Relaxed structures: Ti2MoCo6Ni3

One point defect at a time was put into Ti2MoCo6Ni3: Ni-on-Co antisite (next to 6 Co, 1 Mo, 2 Ni and 3 Ti); Mo-on-Co antisite (next to 6 Co, 1 Mo, 2 Ni and 3 Ti). The perfect cell has 36 atoms. Its lattice was held, and the atoms relaxed.

Ti2MoCo6Ni3 (R3m), relaxed in PBEsol:
{"group": "R3m", "cell": {"a": 5.026, "c": 18.288}, "sites": [["Co", "9b", 0.0159, 0.5079, 0.4397], ["Co", "9b", 0.1734, 0.3469, 0.3276], ["Mo", "3a", 0, 0, 0.4324], ["Ni", "9b", 0.0011, 0.5005, 0.2167], ["Ti", "3a", 0, 0, 0.0004], ["Ti", "3a", 0, 0, 0.216]]}

A neutral Ni-on-Co antisite (next to 6 Co, 1 Mo, 2 Ni and 3 Ti) in Ti2MoCo6Ni3 (R3m), 36-atom cell, spin-polarized, relaxed in PBEsol:
36
Lattice="2.5131 1.4509 6.0959 -5.0261 -2.9018 6.0959 0 -8.7055 0" pbc="T T T"
Co -0.001 -4.407 0.102
Ni -1.264 -9.427 2.136
Ni -0.002 -7.25 2.131
Ni -1.252 -5.077 2.132
Ti 0.003 -2.903 2.168
Co -2.515 -5.737 4.147
Co 0.005 -1.385 4.15
Co 1.203 0.689 4.145
Co -1.191 -8.015 4.154
Co -1.317 -3.665 4.152
Co 1.317 -3.661 4.151
Mo 0.003 -5.808 4.283
Mo -2.508 -1.451 4.286
Ti -2.516 -7.254 6.085
Ti -0.011 -2.914 6.086
Co -3.82 -9.399 6.2
Co -1.21 -9.401 6.203
Co -0.003 -7.31 6.201
Co -3.722 -5.05 6.196
Co -1.308 -5.052 6.199
Co 1.306 -5.047 6.2
Co -2.515 -2.96 6.2
Ni 1.211 -0.699 6.22
Ti -2.518 -10.157 8.242
Ni -3.775 -7.98 8.228
Ni -1.249 -7.985 8.23
Ni -2.516 -5.802 8.224
Ti -0.001 -5.801 8.242
Ni -3.768 -3.632 8.225
Ni -1.261 -3.628 8.225
Ni -0.007 -1.445 8.234
Co -2.51 -8.636 10.245
Co -1.316 -6.562 10.243
Co -1.198 -2.213 10.247
Mo -2.502 -4.359 10.356
Ti -2.509 -10.139 12.179

A neutral Mo-on-Co antisite (next to 6 Co, 1 Mo, 2 Ni and 3 Ti) in Ti2MoCo6Ni3 (R3m), 36-atom cell, relaxed in PBEsol:
36
Lattice="2.5131 1.4509 6.0959 -5.0261 -2.9018 6.0959 0 -8.7055 0" pbc="T T T"
Co -0.014 -4.406 0.104
Ni -0.007 -7.242 2.14
Ni -1.251 -5.07 2.124
Ti 0.07 -2.955 2.247
Ni -1.239 -0.717 2.16
Co 1.209 -7.983 4.136
Co -1.331 -3.662 4.15
Co 1.326 -3.657 4.15
Co -0.02 -1.404 4.143
Co -1.188 -8.008 4.18
Co -2.501 -5.731 4.152
Mo 0 -5.792 4.275
Mo -2.527 -1.458 4.271
Ti -4.97 -11.499 6.096
Ti -2.53 -7.248 6.084
Ti -0.058 -2.998 6.104
Co -3.829 -9.393 6.199
Co -1.259 -9.42 6.198
Co -0.013 -7.249 6.203
Co -3.738 -5.04 6.206
Co -1.315 -5.047 6.2
Co 1.3 -5.037 6.202
Co -2.526 -2.965 6.204
Mo 1.184 -0.674 6.156
Ni -3.759 -7.998 8.219
Ni -1.242 -7.988 8.212
Ni -2.492 -5.818 8.204
Ni -3.781 -3.634 8.227
Ni -1.261 -3.627 8.222
Ti -2.507 -1.456 8.231
Ti 0.012 -5.8 8.261
Ni 0.01 -1.465 8.256
Co -2.516 -8.635 10.229
Co -1.304 -6.581 10.241
Mo -2.457 -4.388 10.306
Co -1.221 -2.219 10.261
